Relaxed surfaces of NiLiCa2N2 (P42/mnm)

Miller indices refer to the conventional cell with roughly a = 5.2 Å, c = 6.7 Å. A slab's termination, or an adsorbate's site, needn't be the most stable one. Unless it was free, the lattice is the bulk crystal's, which may come from another functional.

A (101) slab (24 Ca, 12 Li, 24 N and 12 Ni atoms, net moment 12 μB), relaxed in r2SCAN with the first 28 atoms held:
72
Lattice="8.4114 0 0 0 10.5137 0 0 0 27.3313" pbc="T T F"
Li 7.689 0 11.614
Li 3.483 2.628 11.614
Li 7.689 5.257 11.614
Li 3.483 7.885 11.614
Ca 4.765 0 12.64
Ca 0.559 2.628 12.64
Ca 4.765 5.257 12.64
Ca 0.559 7.885 12.64
N 2.637 1.274 12.671
N 6.843 1.354 12.671
N 2.637 6.531 12.671
N 6.843 6.611 12.671
Ni 1.841 0 13.666
Ni 6.046 2.628 13.666
Ni 1.841 5.257 13.666
Ni 6.046 7.885 13.666
Ca 7.328 0 14.692
Ca 3.122 2.628 14.692
N 5.25 3.903 14.661
N 1.044 3.982 14.661
Ca 7.328 5.257 14.692
Ca 3.122 7.885 14.692
N 1.044 9.239 14.661
N 5.25 9.16 14.661
Li 4.404 0 15.718
Li 0.198 2.628 15.718
Li 4.404 5.257 15.718
Li 0.198 7.885 15.718
Li 2.79 0.106 7.698
Li 6.996 7.779 7.698
Ca 8.024 0.331 8.576
Ca 3.913 2.676 8.585
Ca 8.118 5.209 8.585
Ca 3.818 7.555 8.576
N 1.869 1.391 8.679
N 6.074 6.495 8.679
N 5.816 1.265 8.804
N 1.61 6.62 8.804
Ni 0.795 7.99 9.461
Ni 5.001 10.409 9.461
Ni 0.994 2.65 9.59
Ni 5.2 5.235 9.59
N 4.253 9.108 10.461
N 0.048 9.291 10.461
Ca 6.439 2.654 10.603
N 0.151 3.917 10.567
N 4.357 3.969 10.567
Ca 2.233 5.231 10.603
Ca 6.401 7.916 10.598
Ca 2.195 10.483 10.598
Ca 1.457 0.056 16.726
Ca 5.675 2.632 16.742
Ca 1.469 5.253 16.742
Ca 5.662 7.83 16.726
N 3.575 1.319 16.846
N 7.789 1.369 16.772
N 3.584 6.516 16.772
N 7.78 6.566 16.846
Ni 6.928 0.085 17.695
Ni 2.722 7.8 17.695
Ni 2.863 2.586 17.922
Ni 7.069 5.299 17.922
N 1.914 9.09 18.479
N 6.119 9.309 18.479
Ca 8.297 2.633 18.736
N 1.986 3.938 18.7
N 6.192 3.947 18.7
Ca 4.091 5.253 18.736
Ca 8.185 8.148 18.786
Ca 3.979 10.251 18.786
Li 5.213 2.7 19.666
Li 1.007 5.186 19.666

A (101) slab (12 Ca, 6 Li, 12 N and 6 Ni atoms, net moment 6 μB), relaxed in r2SCAN:
36
Lattice="5.2568 0 0 0 8.4114 0 0 0 27.3313" pbc="T T F"
Li 5.065 2.542 7.475
Ca 2.704 3.859 8.6
Ca 5.067 7.956 8.599
N 3.905 1.74 8.663
N 4.024 5.842 8.838
Ni 2.587 0.899 9.515
Ni 0.069 5.028 9.598
N 1.289 0.085 10.494
Ca 0.048 2.183 10.573
N 1.38 4.279 10.564
Ca 2.592 6.433 10.607
Li 2.701 3.494 11.642
Li 5.247 7.713 11.639
Ca 2.63 0.574 12.61
Ca 0.042 4.778 12.63
N 4.021 2.64 12.673
N 3.915 6.867 12.686
Ni 0.026 1.83 13.658
Ni 2.655 6.057 13.673
N 1.286 1.021 14.645
Ca 2.67 3.109 14.701
N 1.392 5.247 14.658
Ca 0.001 7.314 14.721
Li 2.619 0.175 15.692
Li 0.073 4.394 15.689
Ca 5.221 1.455 16.724
N 4.009 3.608 16.767
Ca 2.676 5.704 16.758
N 3.917 7.802 16.837
Ni 2.697 2.859 17.734
Ni 5.215 6.988 17.817
N 1.396 2.046 18.494
Ca 0.076 4.028 18.732
N 1.277 6.148 18.668
Ca 2.438 8.342 18.733
Li 2.437 5.346 19.857

A (101) slab (12 Ca, 6 Li, 12 N and 6 Ni atoms, net moment 7.2 μB), relaxed in r2SCAN with the first 12 atoms held:
36
Lattice="5.2568 0 0 0 8.4114 0 0 0 26.3054" pbc="T T F"
Ca 2.628 0.559 11.614
N 3.982 2.637 11.645
Ca 0 4.765 11.614
N 3.903 6.843 11.645
Ni 0 1.841 12.64
Ni 2.628 6.046 12.64
N 1.274 1.044 13.635
N 1.354 5.25 13.635
Ca 2.628 3.122 13.666
Ca 0 7.328 13.666
Li 2.628 0.198 14.692
Li 0 4.404 14.692
Ca 2.847 3.844 7.539
Ca 5.038 8.05 7.539
N 3.831 1.708 7.791
N 4.054 5.914 7.791
Ni 2.527 0.886 8.57
Ni 0.101 5.091 8.57
N 1.237 0.081 9.487
Ca 0.039 2.22 9.543
N 1.392 4.286 9.487
Ca 2.589 6.425 9.543
Li 2.679 3.461 10.579
Li 5.206 7.667 10.579
Ca 5.225 1.48 15.746
Ca 2.66 5.685 15.746
N 3.93 3.581 15.764
N 3.956 7.787 15.764
Ni 2.619 2.811 16.757
Ni 0.009 7.017 16.757
N 1.311 2.02 17.677
Ca 0.055 4.135 17.654
N 1.318 6.225 17.677
Ca 2.574 8.341 17.654
Li 0.478 1.468 19.223
Li 2.151 5.674 19.223

A (101) slab (12 Ca, 6 Li, 12 N and 6 Ni atoms, net moment 6 μB), relaxed in r2SCAN with the first 12 atoms held:
36
Lattice="5.2568 0 0 0 8.4114 0 0 0 26.3054" pbc="T T F"
Ca 2.628 0.559 11.614
N 3.982 2.637 11.645
Ca 0 4.765 11.614
N 3.903 6.843 11.645
Ni 0 1.841 12.64
Ni 2.628 6.046 12.64
N 1.274 1.044 13.635
N 1.354 5.25 13.635
Ca 2.628 3.122 13.666
Ca 0 7.328 13.666
Li 2.628 0.198 14.692
Li 0 4.404 14.692
Ca 2.844 3.842 7.537
Ca 5.041 8.047 7.537
N 3.833 1.705 7.79
N 4.052 5.911 7.79
Ni 2.527 0.886 8.57
Ni 0.101 5.091 8.57
N 1.237 0.081 9.489
Ca 0.039 2.219 9.541
N 1.392 4.286 9.489
Ca 2.589 6.425 9.541
Li 2.68 3.458 10.575
Li 5.205 7.664 10.575
Ca 5.221 1.486 15.726
Ca 2.664 5.692 15.726
N 3.929 3.588 15.77
N 3.957 7.794 15.77
Ni 2.629 2.823 16.785
Ni 0 7.029 16.785
N 1.3 2.011 17.654
Ca 0.073 4.131 17.657
N 1.328 6.217 17.654
Ca 2.555 8.337 17.657
Li 0.245 1.316 19.011
Li 2.383 5.522 19.011

A (111) slab (32 Ca, 16 Li, 32 N and 16 Ni atoms, net moment 16 μB), relaxed in r2SCAN:
96
Lattice="7.4343 0 0 0 15.091 0 0 0 27.9592" pbc="T T F"
Ni 3.717 13.075 7.609
Li 0 13.73 7.715
Ca 1.897 10.926 8.348
Ca 5.538 10.926 8.348
Ca 1.766 3.348 8.501
Ca 5.669 3.348 8.501
Li 3.717 0.805 8.77
Li 0 8.603 9.002
N 0 12.306 9.033
Ni 0 0.953 9.092
N 0 4.735 9.135
N 1.775 1.024 9.193
N 5.659 1.024 9.193
N 3.717 4.613 9.226
N 1.935 8.685 9.191
Ni 3.717 8.665 9.154
N 5.499 8.685 9.191
N 3.717 12.341 9.163
Ca 1.855 6.235 9.728
Ca 5.58 6.235 9.728
Ca 1.857 13.798 9.976
Ca 5.578 13.798 9.976
Li 3.717 11.322 10.738
Ni 0 11.435 10.651
Ni 3.717 3.88 10.836
Li 0 4.104 10.925
Ca 1.876 1.577 11.555
Ca 5.558 1.577 11.555
Ca 1.85 9.058 11.557
Ca 5.584 9.058 11.557
Li 3.717 6.575 12.173
N 0 10.581 12.238
Ni 0 6.681 12.283
N 1.795 6.684 12.279
N 5.639 6.684 12.279
N 0 2.951 12.45
N 3.717 3.003 12.414
N 3.717 10.503 12.423
N 1.916 14.319 12.383
Ni 3.717 14.321 12.4
N 5.518 14.319 12.383
Li 0 14.402 12.438
Ca 1.85 11.962 13.133
Ca 5.584 11.962 13.133
Ca 1.858 4.387 13.244
Ca 5.577 4.387 13.244
Ni 0 2.026 13.98
Li 3.717 1.964 14.009
Ni 3.717 9.623 13.979
Li 0 9.685 13.95
Ca 1.859 7.263 14.715
Ca 5.575 7.263 14.715
Ca 1.867 14.778 14.826
Ca 5.568 14.778 14.826
N 0 1.146 15.536
N 0 8.646 15.546
N 3.717 8.698 15.509
Li 3.717 12.339 15.521
Ni 0 12.42 15.559
N 1.801 12.421 15.576
N 5.633 12.421 15.576
N 3.717 1.069 15.721
N 1.922 4.966 15.681
Ni 3.717 4.969 15.676
N 5.512 4.966 15.681
Li 0 5.074 15.787
Ca 1.867 2.592 16.402
Ca 5.568 2.592 16.402
Ca 1.841 10.073 16.404
Ca 5.593 10.073 16.404
Li 3.717 7.546 17.034
Ni 0 7.77 17.123
Li 0 0.327 17.222
Ni 3.717 0.214 17.308
Ca 1.86 12.943 17.984
Ca 5.574 12.943 17.984
Ca 1.863 5.415 18.231
Ca 5.572 5.415 18.231
N 0 7.036 18.734
Ni 0 2.985 18.805
N 1.782 2.965 18.769
N 5.652 2.965 18.769
N 3.717 6.914 18.824
N 1.942 10.625 18.766
N 5.493 10.625 18.766
N 0 14.399 18.796
Ni 3.717 10.697 18.867
N 3.717 14.434 18.926
Li 3.717 3.047 18.958
Li 0 10.845 19.189
Ca 1.952 8.302 19.458
Ca 5.483 8.302 19.458
Ca 1.821 0.724 19.612
Ca 5.614 0.724 19.612
Li 3.717 13.011 20.244
Ni 0 13.666 20.35

A (112) slab (20 Ca, 10 Li, 20 N and 10 Ni atoms, net moment 14 μB), relaxed in r2SCAN with the first 14 atoms held:
60
Lattice="7.4343 0 0 0 9.919 0 0 0 27.2494" pbc="T T F"
N 0 0.126 12.432
N 3.717 0.21 12.357
Ca 1.859 1.255 13.625
Ca 5.576 1.255 13.625
Ni 0 3.734 13.625
N 1.802 3.734 13.625
Li 3.717 3.734 13.625
N 5.632 3.734 13.625
Ca 1.859 6.214 13.625
Ca 5.576 6.214 13.625
Ni 0 8.694 13.625
Li 3.717 8.694 13.625
N 0 7.343 14.818
N 3.717 7.259 14.892
N 0 5.889 8.391
Ca 1.846 7.051 8.566
Ca 5.589 7.051 8.566
Ca 1.802 1.844 8.707
Ca 5.632 1.844 8.707
Li 3.717 4.409 8.821
Ni 0 9.418 8.809
Li 3.717 9.495 8.835
Ni 0 4.28 8.896
N 1.793 9.431 8.882
N 5.641 9.431 8.882
N 3.717 2.824 9.833
N 0 2.838 9.912
Li 0 6.351 10.654
Ni 3.717 6.454 11.046
Li 0 1.381 11.074
Ni 3.717 1.531 11.124
N 1.932 6.492 11.106
N 5.502 6.492 11.106
Ca 1.863 4.009 11.174
Ca 5.571 4.009 11.174
Ca 1.849 8.951 11.224
Ca 5.585 8.951 11.224
Ca 1.849 8.437 16.026
Ca 5.585 8.437 16.026
N 1.932 0.977 16.144
N 5.502 0.977 16.144
Ca 1.863 3.46 16.075
Ca 5.571 3.46 16.075
Ni 3.717 5.938 16.125
Ni 3.717 1.015 16.204
Li 0 6.088 16.176
Li 0 1.118 16.595
N 0 4.631 17.337
N 3.717 4.645 17.417
Li 3.717 3.06 18.429
Ni 0 3.189 18.354
Li 3.717 7.893 18.414
Ni 0 7.97 18.44
N 1.793 7.957 18.368
N 5.641 7.957 18.368
Ca 1.802 5.625 18.543
Ca 5.632 5.625 18.543
Ca 1.846 0.418 18.683
Ca 5.589 0.418 18.683
N 0 1.58 18.858

A (001) slab (16 Ca, 8 Li, 16 N and 8 Ni atoms, net moment 8.1 μB), relaxed in r2SCAN:
48
Lattice="5.2568 0 0 0 10.5137 0 0 0 28.1528" pbc="T T F"
Ca 2.662 0.139 7.604
Ca 5.164 7.874 7.594
Li 0.059 5.093 8.969
Ni 2.493 7.97 8.991
N 3.863 9.193 9.022
Li 0.047 0.024 9.157
N 1.164 6.758 9.15
N 1.561 1.262 9.276
Ni 2.716 2.589 9.3
N 3.865 3.856 9.448
Ca 0.08 2.589 10.736
Ca 2.589 5.392 10.657
Ca 5.195 7.889 10.839
Ca 2.681 10.411 10.875
Li 2.71 2.697 12.187
N 4.012 1.265 12.423
N 1.264 4.008 12.371
Ni 5.24 5.266 12.436
N 3.953 6.534 12.449
Ni 0.01 10.494 12.428
N 1.279 9.224 12.474
Li 2.584 7.851 12.625
Ca 0.028 2.598 14.034
Ca 2.607 5.222 14.022
Ca 2.656 0.03 14.119
Ca 5.235 7.921 14.13
Li 5.213 5.291 15.527
N 1.384 1.364 15.73
Ni 2.638 2.648 15.725
N 3.907 3.918 15.678
N 1.324 6.608 15.704
Ni 2.612 7.876 15.717
N 3.892 9.134 15.782
Li 0.082 10.445 15.966
Ca 0.052 2.731 17.277
Ca 2.567 5.253 17.314
Ca 2.708 0.04 17.417
Ca 5.217 7.75 17.496
N 1.237 9.286 18.705
Ni 0.087 0.039 18.853
N 4.189 1.367 18.877
Li 2.676 2.605 18.996
N 3.792 6.384 19.002
N 1.234 3.949 19.131
Ni 5.121 5.172 19.162
Li 2.687 8.049 19.184
Ca 0.033 2.49 20.549
Ca 2.536 5.268 20.558

A (212) slab (24 Ca, 12 Li, 24 N and 12 Ni atoms, net moment 12 μB), relaxed in r2SCAN with the first 28 atoms held:
72
Lattice="8.4114 0 0 -3.2853 11.2862 0 0 0 26.4886" pbc="T T F"
Ca 0.559 0.163 11.333
Ni 1.841 2.984 11.333
Ca 3.122 5.806 11.333
Li 4.404 8.627 11.333
N 3.558 10.273 11.825
N -0.648 10.199 11.854
Ni 6.046 0.536 12.289
Ca 7.328 3.357 12.289
Li 0.198 6.179 12.289
Ca 1.48 9 12.289
N 1.044 2.159 12.723
N 5.25 2.085 12.752
Ca 3.122 0.909 13.244
Li 4.404 3.73 13.244
Ca 5.685 6.552 13.244
Ni -1.445 9.374 13.244
N 3.558 5.376 13.737
N -0.648 5.302 13.765
Li 0.198 1.282 14.2
Ca 1.48 4.103 14.2
Ni 2.761 6.925 14.2
Ca 4.043 9.747 14.2
N -2.241 8.548 14.635
N 1.965 8.474 14.663
Ca 5.685 1.655 15.156
Ni 6.967 4.477 15.156
Ca -0.163 7.298 15.156
Li 1.118 10.12 15.156
Li -0.858 7.283 7.4
Ca 0.573 9.97 7.53
Ni 4.829 1.635 7.633
N -1.528 8.884 8.083
N 2.522 8.857 8.303
Ca 4.66 7.847 8.413
Ca 2.138 1.837 8.485
Li 3.884 4.389 8.532
Ni -2.333 10.415 8.526
N 4.254 0.649 8.916
N 0.172 0.655 9.022
Li 7.46 2.31 9.041
Ca 3.169 10.827 9.369
Ca 0.506 5.01 9.512
Ni 1.728 7.866 9.456
N 2.608 3.77 9.881
N 6.831 3.909 10.022
Ni 5.962 5.445 10.235
Ca 4.765 2.593 10.435
Ca -1.123 8.233 10.375
Li 0.15 11.025 10.353
N 5.171 7.016 10.716
N 0.994 6.979 10.813
N 7.79 0.472 15.67
N 3.608 0.461 15.76
Ca 4.018 4.91 16.14
Li 5.334 7.704 16.074
Ca -1.794 10.52 16.101
Ni 2.843 2.023 16.249
N 1.932 3.533 16.497
N 6.193 3.657 16.587
Ca -0.124 2.369 17.037
Ni 3.678 10.865 16.974
Ca 2.425 7.867 17.131
Li 1.175 5.07 17.32
N 0.236 6.718 17.478
N 4.565 6.845 17.555
Li 5.13 2.748 17.845
Ni -0.505 8.227 17.937
Ca 6.514 5.672 17.965
Ca 0.765 10.928 18.122
N -1.293 9.726 18.244
N 2.912 9.912 18.167
Ca 4.982 8.839 18.797

A (212) slab (24 Ca, 12 Li, 24 N and 12 Ni atoms, net moment 12 μB), relaxed in r2SCAN with the first 28 atoms held:
72
Lattice="8.4114 0 0 -3.2853 11.2862 0 0 0 26.4886" pbc="T T F"
Ca 0.559 0.163 11.333
Ni 1.841 2.984 11.333
Ca 3.122 5.806 11.333
Li 4.404 8.627 11.333
N 3.558 10.273 11.825
N -0.648 10.199 11.854
Ni 6.046 0.536 12.289
Ca 7.328 3.357 12.289
Li 0.198 6.179 12.289
Ca 1.48 9 12.289
N 1.044 2.159 12.723
N 5.25 2.085 12.752
Ca 3.122 0.909 13.244
Li 4.404 3.73 13.244
Ca 5.685 6.552 13.244
Ni -1.445 9.374 13.244
N 3.558 5.376 13.737
N -0.648 5.302 13.765
Li 0.198 1.282 14.2
Ca 1.48 4.103 14.2
Ni 2.761 6.925 14.2
Ca 4.043 9.747 14.2
N -2.241 8.548 14.635
N 1.965 8.474 14.663
Ca 5.685 1.655 15.156
Ni 6.967 4.477 15.156
Ca -0.163 7.298 15.156
Li 1.118 10.12 15.156
Li -0.786 7.303 7.451
Ca 0.582 9.989 7.529
Ni 4.833 1.649 7.639
N -1.519 8.896 8.085
N 2.519 8.863 8.295
Ca 4.658 7.842 8.407
Ca 2.138 1.844 8.485
Li 3.877 4.391 8.532
Ni -2.332 10.419 8.527
N 4.256 0.659 8.919
N 0.173 0.655 9.019
Li 7.452 2.311 9.031
Ni 1.717 7.85 9.435
Ca 3.166 10.822 9.367
Ca 0.514 5.005 9.525
N 2.613 3.768 9.886
N 6.824 3.913 10.019
Ni 5.962 5.445 10.242
Ca 4.76 2.594 10.437
Ca -1.114 8.236 10.38
Li 0.149 11.026 10.351
N 5.175 7.015 10.713
N 0.993 6.976 10.817
N 7.79 0.474 15.664
N 3.605 0.463 15.756
Ca 4.023 4.912 16.143
Li 5.341 7.706 16.081
Ca -1.798 10.522 16.103
Ni 2.844 2.022 16.249
N 1.935 3.53 16.496
N 6.189 3.658 16.583
Ca -0.129 2.369 17.036
Ni 3.677 10.868 16.973
Ca 2.426 7.865 17.137
Li 1.174 5.067 17.323
N 0.235 6.715 17.475
N 4.566 6.842 17.555
Li 5.133 2.753 17.849
Ni -0.506 8.226 17.932
Ca 6.516 5.67 17.972
Ca 0.768 10.92 18.125
N -1.295 9.725 18.243
N 2.908 9.91 18.164
Ca 4.979 8.842 18.798
